Relaxed crystal structures

U2IrC2 (I4/mmm), relaxed in PBE:
{"group": "I4/mmm", "cell": {"a": 3.492, "c": 12.39}, "sites": [["U", "4e", 0, 0, 0.3544], ["Ir", "2a", 0, 0, 0], ["C", "4e", 0, 0, 0.1706]]}

UWC2 (Pnma), relaxed in PBE:
{"group": "Pnma", "cell": {"a": 5.634, "b": 3.229, "c": 11.057}, "sites": [["U", "4c", 0.0798, 0.25, 0.1415], ["W", "4c", 0.4208, 0.25, 0.8975], ["C", "4c", 0.1632, 0.25, 0.7551], ["C", "4c", 0.7485, 0.25, 0.0076]]}

Ta4WC5 (I4/m), relaxed in PBE:
{"group": "I4/m", "cell": {"a": 7.044, "c": 4.456}, "sites": [["W", "2a", 0, 0, 0], ["Ta", "8h", 0.1996, 0.3973, 0], ["C", "2b", 0, 0, 0.5], ["C", "8h", 0.2, 0.3992, 0.5]]}

HfTa4C5 (I4/m), relaxed in PBE:
{"group": "I4/m", "cell": {"a": 7.123, "c": 4.506}, "sites": [["Hf", "2a", 0, 0, 0], ["Ta", "8h", 0.2003, 0.3996, 0], ["C", "2b", 0, 0, 0.5], ["C", "8h", 0.1966, 0.4001, 0.5]]}

Ta5WC3 (P31m), relaxed in PBE:
{"group": "P31m", "cell": {"a": 5.39, "c": 4.905}, "sites": [["W", "1a", 0, 0, 0.248], ["Ta", "2b", "1/3", "2/3", 0.2588], ["Ta", "3c", 0.6676, 0, 0.7509], ["C", "3c", 0.3331, 0, 0.0051]]}

Ta4WC4 (I4/m), relaxed in PBE:
{"group": "I4/m", "cell": {"a": 6.946, "c": 4.468}, "sites": [["W", "2a", 0, 0, 0], ["Ta", "8h", 0.1954, 0.3956, 0], ["C", "8h", 0.2013, 0.4023, 0.5]]}

Ta4AlC3 (P63/mmc), relaxed in PBE:
{"group": "P6_3/mmc", "cell": {"a": 3.138, "c": 24.243}, "sites": [["Ta", "4f", "1/3", "2/3", 0.0552], ["Ta", "4e", 0, 0, 0.1573], ["Al", "2c", "1/3", "2/3", 0.25], ["C", "2a", 0, 0, 0], ["C", "4f", "2/3", "1/3", 0.108]]}

Ta5WC4 (R3m), relaxed in PBE:
{"group": "R3m", "cell": {"a": 3.133, "c": 44.764}, "sites": [["W", "3a", 0, 0, 0], ["Ta", "3a", 0, 0, 0.3871], ["Ta", "3a", 0, 0, 0.7801], ["Ta", "3a", 0, 0, 0.1691], ["Ta", "3a", 0, 0, 0.8912], ["Ta", "3a", 0, 0, 0.2797], ["C", "3a", 0, 0, 0.6913], ["C", "3a", 0, 0, 0.0833], ["C", "3a", 0, 0, 0.4755], ["C", "3a", 0, 0, 0.5855]]}

Ta3C2 (R-3m), relaxed in PBE:
{"group": "R-3m", "cell": {"a": 3.139, "c": 45.273}, "sites": [["Ta", "6c", 0, 0, 0.0847], ["Ta", "6c", 0, 0, 0.194], ["Ta", "6c", 0, 0, 0.3039], ["C", "3a", 0, 0, 0], ["C", "3b", 0, 0, 0.5], ["C", "6c", 0, 0, 0.3913]]}

Ta4OsC3 (P63/mmc), relaxed in PBE:
{"group": "P6_3/mmc", "cell": {"a": 3.111, "c": 24.126}, "sites": [["Ta", "4f", "1/3", "2/3", 0.0553], ["Ta", "4e", 0, 0, 0.1604], ["Os", "2c", "1/3", "2/3", 0.25], ["C", "2a", 0, 0, 0], ["C", "4f", "2/3", "1/3", 0.1095]]}

Ta6OsC3 (P63/mmc), relaxed in PBE:
{"group": "P6_3/mmc", "cell": {"a": 3.099, "c": 33.601}, "sites": [["C", "2a", 0, 0, 0], ["Ta", "4f", "1/3", "2/3", 0.0375], ["Ta", "4f", "2/3", "1/3", 0.1108], ["C", "4e", 0, 0, 0.1482], ["Ta", "4f", "1/3", "2/3", 0.186], ["Os", "2d", "2/3", "1/3", 0.25]]}
